Relaxed structures: Pnnm FeP2(101) on F-43m InP(110)

3 cells of FeP2(101) on 4 of InP(110), with [11-1] along [1-10]; the film is strained by +4.8% and −1.2% in the plane and −0.4% along its normal. The learned potential PET-MAD placed the film on the substrate, for up to three pairs of terminations. DFT then relaxed up to 6 Å on each side of the interface, with the rest of the substrate held and the rest of the film rigid, and the same atoms of each slab alone.

The interface (60 Fe, 44 In and 164 P atoms), relaxed in r2SCAN+rVV10:
268
Lattice="-8.3241 0 0 -4.162 -11.772 0 0 0 60.48" pbc="T T F"
P -10.407 -7.537 7.836
P -6.245 -7.537 7.836
P -6.245 -1.651 7.836
P -2.083 -1.651 7.836
In -8.327 -6.304 8.497
In -4.165 -6.304 8.497
In -8.327 -0.418 8.497
In -4.165 -0.418 8.497
In -10.403 -8.842 10.056
In -6.241 -8.842 10.056
In -6.24 -2.956 10.056
In -2.079 -2.956 10.056
P -8.322 -10.306 10.156
P -4.16 -10.306 10.156
P -8.322 -4.42 10.156
P -4.16 -4.42 10.156
P -10.404 -7.389 12.19
P -6.242 -7.389 12.19
In -8.322 -5.907 12.25
In -4.16 -5.907 12.25
P -6.242 -1.503 12.19
P -2.08 -1.503 12.19
In -8.322 -0.021 12.25
In -4.16 -0.021 12.25
P -8.324 -10.3 14.296
P -4.162 -10.3 14.296
In -10.405 -8.829 14.296
In -6.243 -8.829 14.296
P -8.324 -4.415 14.296
P -4.162 -4.415 14.296
In -6.243 -2.943 14.296
In -2.081 -2.943 14.296
P -10.405 -7.358 16.377
P -6.243 -7.358 16.377
In -8.324 -5.886 16.377
In -4.162 -5.886 16.377
P -6.243 -1.472 16.377
P -2.081 -1.472 16.377
In -4.162 0 16.377
In 0 0 16.377
P -8.324 -10.3 18.458
P -4.162 -10.3 18.458
In -10.405 -8.829 18.458
In -6.243 -8.829 18.458
P -8.324 -4.415 18.458
P -4.162 -4.415 18.458
In -6.243 -2.943 18.458
In -2.081 -2.943 18.458
P -10.405 -7.358 20.539
P -6.243 -7.358 20.539
In -8.324 -5.886 20.539
In -4.162 -5.886 20.539
P -6.243 -1.472 20.539
P -2.081 -1.472 20.539
In -4.162 0 20.539
In 0 0 20.539
P -8.324 -10.3 22.62
P -4.162 -10.3 22.62
In -10.405 -8.829 22.62
In -6.243 -8.829 22.62
P -8.324 -4.415 22.62
P -4.162 -4.415 22.62
In -6.243 -2.943 22.62
In -2.081 -2.943 22.62
P -10.429 -7.214 24.599
P -6.243 -7.226 24.625
In -8.279 -0.176 24.579
In -4.106 -0.173 24.604
In -8.336 -5.768 24.773
In -4.174 -5.745 24.779
P -6.199 -1.596 24.784
P -2.029 -1.614 24.804
P -8.361 -10.246 26.45
P -4.185 -10.38 26.535
In -10.477 -8.878 26.459
In -6.213 -8.902 26.485
P -4.109 -4.315 26.924
P -8.271 -4.439 26.97
In -6.222 -2.906 27.042
In -1.985 -2.845 27.14
P -10.274 -7.499 28.546
P -5.925 -7.724 28.673
In -8.04 -6.23 28.828
In -4.01 -5.98 28.835
In -12.016 -10.873 28.941
In -8.266 -10.704 28.894
P -6.861 -1.468 29.127
P -2.976 -1.342 29.094
P -5.694 -8.857 30.622
P -10.796 -7.96 30.668
P -5.576 -1.171 30.844
P -2.415 -0.101 30.834
P -6.755 -4.058 30.987
P -9.799 -5.096 31.098
Fe -7.67 -9.924 31.244
Fe -3.567 -9.842 31.215
Fe -3.534 -2.01 31.228
Fe -7.628 -2.092 31.263
Fe -3.47 -5.982 31.371
Fe -7.757 -5.892 31.353
P -4.471 -3.972 31.392
P -9.783 -10.759 31.484
P -8.625 -7.913 31.49
P -1.406 -2.904 31.464
P -5.578 -6.809 31.566
P -0.289 -0.076 31.561
P -3.566 -8.821 33.144
P -6.652 -9.858 33.153
P -6.638 -2.016 33.183
P -3.56 -0.988 33.159
P -2.453 -5.951 33.28
P -7.727 -4.889 33.265
Fe -8.749 -10.782 33.547
Fe -4.565 -10.779 33.553
Fe -8.707 -6.883 33.611
Fe -4.562 -6.838 33.577
Fe -4.563 -2.951 33.578
Fe -8.743 -2.925 33.589
P -9.738 -8.8 33.945
P -10.787 -11.687 33.961
P -6.615 -7.771 33.962
P -5.569 -4.873 33.992
P -2.463 -3.83 33.989
P -1.411 -0.95 33.962
P -7.648 -10.723 35.503
P -4.548 -9.698 35.517
P -3.486 -6.81 35.544
P -8.706 -5.782 35.547
P -7.649 -2.872 35.531
P -4.544 -1.853 35.519
Fe -9.719 -11.645 35.939
Fe -5.561 -11.645 35.941
Fe -9.723 -7.721 35.941
Fe -5.557 -7.721 35.939
Fe -5.561 -3.796 35.941
Fe -1.395 -3.796 35.939
P -10.733 -9.682 36.341
P -7.625 -8.644 36.345
P -6.571 -5.758 36.341
P -3.463 -4.72 36.345
P -2.409 -1.835 36.341
P -7.625 -0.796 36.345
P -8.617 -11.63 37.895
P -5.521 -10.595 37.904
P -4.455 -7.706 37.895
P -9.683 -6.671 37.904
P -8.617 -3.782 37.895
P -5.521 -2.747 37.904
Fe -10.693 -8.635 38.307
Fe -6.527 -8.635 38.305
Fe -6.53 -4.711 38.307
Fe -2.364 -4.711 38.305
Fe -6.527 -0.787 38.305
Fe -2.369 -0.787 38.307
P -11.703 -10.597 38.706
P -8.595 -9.558 38.711
P -7.541 -6.673 38.706
P -4.433 -5.634 38.711
P -3.379 -2.749 38.706
P -8.595 -1.71 38.711
P -6.491 -11.51 40.27
P -5.425 -8.62 40.26
P -10.653 -7.586 40.27
P -9.587 -4.696 40.26
P -6.491 -3.662 40.27
P -5.425 -0.772 40.26
Fe -11.662 -9.549 40.672
Fe -7.496 -9.549 40.67
Fe -7.5 -5.625 40.672
Fe -3.334 -5.625 40.67
Fe -7.496 -1.701 40.67
Fe -3.338 -1.701 40.672
P -4.348 -11.511 41.072
P -9.565 -10.472 41.076
P -8.51 -7.587 41.072
P -5.403 -6.548 41.076
P -4.348 -3.663 41.072
P -1.241 -2.624 41.076
P -6.395 -9.534 42.626
P -3.298 -8.5 42.635
P -2.233 -5.611 42.626
P -7.46 -4.576 42.635
P -6.395 -1.686 42.626
P -3.298 -0.652 42.635
Fe -8.466 -10.463 43.036
Fe -4.308 -10.463 43.038
Fe -8.47 -6.539 43.038
Fe -4.304 -6.539 43.036
Fe -8.466 -2.615 43.036
Fe -4.308 -2.615 43.038
P -10.535 -11.387 43.442
P -9.48 -8.501 43.438
P -6.373 -7.463 43.442
P -5.318 -4.577 43.438
P -2.211 -3.539 43.442
P -1.156 -0.653 43.438
P -7.365 -10.449 44.991
P -4.268 -9.414 45.001
P -3.203 -6.525 44.991
P -8.43 -5.49 45.001
P -7.365 -2.601 44.991
P -4.268 -1.566 45.001
Fe -9.436 -11.378 45.401
Fe -5.278 -11.378 45.403
Fe -9.44 -7.454 45.403
Fe -5.274 -7.454 45.401
Fe -9.436 -3.53 45.401
Fe -5.278 -3.53 45.403
P -10.45 -9.416 45.803
P -7.343 -8.377 45.807
P -6.288 -5.492 45.803
P -3.18 -4.453 45.807
P -2.126 -1.568 45.803
P -7.342 -0.529 45.807
P -8.335 -11.363 47.357
P -5.238 -10.329 47.367
P -4.172 -7.439 47.357
P -9.4 -6.404 47.367
P -8.335 -3.515 47.357
P -5.238 -2.481 47.367
Fe -10.409 -8.368 47.769
Fe -6.243 -8.368 47.767
Fe -6.247 -4.444 47.769
Fe -2.081 -4.444 47.767
Fe -6.243 -0.52 47.767
Fe -2.086 -0.52 47.769
P -11.42 -10.33 48.169
P -8.312 -9.291 48.173
P -7.258 -6.406 48.169
P -4.15 -5.367 48.173
P -3.096 -2.482 48.169
P -8.312 -1.443 48.173
P -6.229 -11.196 49.718
P -5.143 -8.333 49.712
P -10.391 -7.272 49.718
P -9.305 -4.409 49.712
P -6.229 -3.348 49.718
P -5.143 -0.484 49.712
Fe -11.382 -9.222 50.096
Fe -7.207 -9.23 50.104
Fe -7.22 -5.298 50.096
Fe -3.045 -5.306 50.104
Fe -7.207 -1.382 50.104
Fe -3.058 -1.374 50.096
P -4.08 -11.175 50.49
P -9.288 -10.155 50.484
P -8.242 -7.251 50.49
P -5.126 -6.231 50.484
P -4.08 -3.327 50.49
P -0.964 -2.307 50.484
P -6.152 -9.228 52.221
P -3.062 -8.156 52.235
P -1.989 -5.304 52.221
P -7.224 -4.232 52.235
P -6.152 -1.38 52.221
P -3.062 -0.308 52.235
Fe -4.01 -10.153 52.377
Fe -8.272 -10.09 52.371
Fe -8.172 -6.229 52.377
Fe -4.11 -6.166 52.371
Fe -4.01 -2.305 52.377
Fe -8.272 -2.242 52.371
P -10.295 -10.952 52.695
P -9.148 -8.132 52.719
P -6.133 -7.028 52.695
P -4.986 -4.208 52.719
P -1.971 -3.104 52.695
P -0.824 -0.284 52.719

The strained slab of Pnnm FeP2(101) alone (60 Fe and 120 P atoms), relaxed in r2SCAN+rVV10:
180
Lattice="-8.3241 0 0 -4.162 -11.772 0 0 0 35.84" pbc="T T F"
P -5.507 -9.018 7.019
P -10.826 -7.926 7.009
P -9.668 -5.093 7.02
P -6.664 -4.001 7.009
P -5.506 -1.169 7.019
P -2.503 -0.077 7.008
Fe -3.498 -9.824 7.336
Fe -7.658 -5.9 7.337
Fe -3.497 -1.976 7.336
Fe -7.533 -9.891 7.355
Fe -3.37 -5.967 7.355
Fe -7.532 -2.042 7.355
P -9.655 -10.757 7.537
P -5.491 -6.833 7.536
P -1.329 -2.909 7.537
P -8.597 -7.907 7.567
P -4.434 -3.984 7.567
P -0.273 -0.06 7.567
P -6.548 -9.835 9.265
P -3.468 -8.802 9.251
P -2.386 -5.911 9.265
P -7.629 -4.877 9.251
P -6.548 -1.987 9.265
P -3.468 -0.953 9.251
Fe -8.656 -10.764 9.638
Fe -4.473 -10.779 9.645
Fe -8.634 -6.854 9.645
Fe -4.493 -6.841 9.638
Fe -8.655 -2.916 9.638
Fe -4.472 -2.931 9.645
P -10.711 -11.665 10.046
P -9.642 -8.795 10.043
P -6.548 -7.742 10.046
P -5.48 -4.871 10.043
P -2.386 -3.817 10.046
P -1.319 -0.947 10.043
P -7.566 -10.72 11.598
P -4.465 -9.696 11.603
P -3.404 -6.796 11.599
P -8.627 -5.772 11.603
P -7.566 -2.872 11.599
P -4.465 -1.848 11.603
Fe -9.636 -11.64 12.008
Fe -5.478 -11.64 12.01
Fe -9.64 -7.716 12.01
Fe -5.474 -7.716 12.008
Fe -9.636 -3.792 12.008
Fe -5.478 -3.792 12.01
P -10.65 -9.678 12.41
P -7.542 -8.639 12.414
P -6.488 -5.754 12.41
P -3.38 -4.715 12.414
P -2.326 -1.83 12.41
P -7.542 -0.791 12.414
P -8.534 -11.625 13.963
P -5.438 -10.591 13.973
P -4.372 -7.701 13.963
P -9.6 -6.667 13.973
P -8.534 -3.777 13.963
P -5.438 -2.743 13.973
Fe -10.61 -8.63 14.375
Fe -6.443 -8.63 14.373
Fe -6.447 -4.706 14.375
Fe -2.281 -4.706 14.373
Fe -6.443 -0.782 14.373
Fe -2.285 -0.782 14.375
P -11.62 -10.592 14.775
P -8.512 -9.553 14.78
P -7.458 -6.668 14.775
P -4.35 -5.63 14.78
P -3.296 -2.744 14.775
P -8.512 -1.706 14.78
P -6.408 -11.505 16.339
P -5.342 -8.616 16.329
P -10.57 -7.581 16.339
P -9.504 -4.692 16.329
P -6.408 -3.657 16.339
P -5.342 -0.768 16.329
Fe -11.579 -9.545 16.741
Fe -7.413 -9.545 16.739
Fe -7.417 -5.621 16.741
Fe -3.251 -5.621 16.739
Fe -7.413 -1.697 16.739
Fe -3.255 -1.697 16.741
P -4.265 -11.507 17.141
P -9.482 -10.468 17.145
P -8.427 -7.583 17.141
P -5.32 -6.544 17.145
P -4.265 -3.659 17.141
P -1.158 -2.62 17.145
P -6.312 -9.53 18.695
P -3.215 -8.495 18.704
P -2.15 -5.606 18.695
P -7.377 -4.571 18.704
P -6.312 -1.682 18.695
P -3.215 -0.647 18.704
Fe -8.383 -10.459 19.105
Fe -4.225 -10.459 19.107
Fe -8.387 -6.535 19.107
Fe -4.221 -6.535 19.105
Fe -8.383 -2.611 19.105
Fe -4.225 -2.611 19.107
P -10.452 -11.382 19.511
P -9.397 -8.497 19.506
P -6.29 -7.458 19.511
P -5.235 -4.573 19.506
P -2.128 -3.534 19.511
P -1.073 -0.649 19.506
P -7.282 -10.444 21.06
P -4.185 -9.41 21.07
P -3.12 -6.52 21.06
P -8.347 -5.486 21.07
P -7.282 -2.596 21.06
P -4.185 -1.562 21.07
Fe -9.353 -11.373 21.47
Fe -5.195 -11.373 21.472
Fe -9.357 -7.449 21.472
Fe -5.191 -7.449 21.47
Fe -9.353 -3.525 21.47
Fe -5.195 -3.525 21.472
P -10.367 -9.411 21.872
P -7.259 -8.372 21.876
P -6.205 -5.487 21.872
P -3.097 -4.448 21.876
P -2.043 -1.563 21.872
P -7.259 -0.524 21.876
P -8.251 -11.359 23.426
P -5.155 -10.324 23.435
P -4.089 -7.434 23.426
P -9.317 -6.4 23.435
P -8.251 -3.51 23.426
P -5.155 -2.476 23.435
Fe -10.326 -8.364 23.838
Fe -6.16 -8.364 23.836
Fe -6.164 -4.439 23.838
Fe -1.998 -4.439 23.836
Fe -6.16 -0.515 23.836
Fe -2.002 -0.515 23.838
P -11.337 -10.325 24.238
P -8.229 -9.287 24.242
P -7.175 -6.402 24.238
P -4.067 -5.363 24.242
P -3.013 -2.478 24.238
P -8.229 -1.439 24.242
P -6.146 -11.192 25.787
P -5.06 -8.328 25.781
P -10.308 -7.268 25.787
P -9.222 -4.404 25.781
P -6.146 -3.344 25.787
P -5.06 -0.48 25.781
Fe -11.299 -9.218 26.165
Fe -7.124 -9.225 26.172
Fe -7.137 -5.294 26.165
Fe -2.962 -5.301 26.172
Fe -7.124 -1.377 26.172
Fe -2.975 -1.37 26.165
P -3.997 -11.171 26.559
P -9.205 -10.151 26.553
P -8.159 -7.247 26.559
P -5.043 -6.227 26.553
P -3.997 -3.323 26.559
P -0.881 -2.303 26.553
P -6.068 -9.223 28.29
P -2.978 -8.152 28.304
P -1.906 -5.299 28.29
P -7.141 -4.228 28.304
P -6.068 -1.375 28.29
P -2.978 -0.304 28.304
Fe -8.189 -10.085 28.44
Fe -3.926 -10.149 28.446
Fe -8.088 -6.225 28.446
Fe -4.027 -6.161 28.44
Fe -3.926 -2.3 28.446
Fe -8.189 -2.237 28.44
P -10.212 -10.948 28.764
P -9.065 -8.127 28.788
P -6.05 -7.024 28.764
P -4.903 -4.203 28.788
P -1.888 -3.1 28.764
P -0.741 -0.279 28.788
